Relaxed crystal structures

CuCl (P63mc), relaxed in r2SCAN:
{"group": "P6_3mc", "cell": {"a": 3.762, "c": 6.27}, "sites": [["Cu", "2b", "1/3", "2/3", 0], ["Cl", "2b", "1/3", "2/3", 0.3666]]}

CuCl (I41/amd), relaxed in r2SCAN:
{"group": "I4_1/amd", "origin": 2, "cell": {"a": 6.154, "c": 9.028}, "sites": [["Cu", "8c", 0, 0, 0], ["Cl", "8e", 0, 0.25, 0.1623]]}

CuCl (P-3m1), relaxed in r2SCAN:
{"group": "P-3m1", "cell": {"a": 3.767, "c": 6.427}, "sites": [["Cu", "2d", "1/3", "2/3", 0.884], ["Cl", "2d", "1/3", "2/3", 0.2576]]}

CuCl (I4/m), relaxed in r2SCAN:
{"group": "I4/m", "cell": {"a": 7.645, "c": 6.296}, "sites": [["Cu", "8h", 0.0741, 0.234, 0], ["Cl", "8h", 0.3493, 0.1809, 0]]}

CuCl (P3121), relaxed in r2SCAN:
{"group": "P3_121", "cell": {"a": 3.988, "c": 9.244}, "sites": [["Cu", "3a", 0.784, 0, "1/3"], ["Cl", "3b", 0.4312, 0, "5/6"]]}

CuCl (P42/ncm), relaxed in r2SCAN:
{"group": "P4_2/ncm", "origin": 2, "cell": {"a": 3.898, "c": 11.854}, "sites": [["Cu", "4d", 0, 0, 0], ["Cl", "4e", 0.25, 0.25, 0.1382]]}

CuCl (F-43m), relaxed in B3LYP:
{"group": "F-43m", "cell": {"a": 5.545}, "sites": [["Cu", "4a", 0, 0, 0], ["Cl", "4c", 0.25, 0.25, 0.25]]}

Cu3Cl4 (I-42m), relaxed in B3LYP:
{"group": "I-42m", "cell": {"a": 5.474, "c": 10.992}, "sites": [["Cu", "2b", 0, 0, 0.5], ["Cu", "4d", 0, 0.5, 0.25], ["Cl", "8i", 0.2591, 0.2591, 0.1296]]}

CuCl (Fm-3m), relaxed in B3LYP:
{"group": "Fm-3m", "cell": {"a": 5.263}, "sites": [["Cu", "4a", 0, 0, 0], ["Cl", "4b", 0.5, 0.5, 0.5]]}
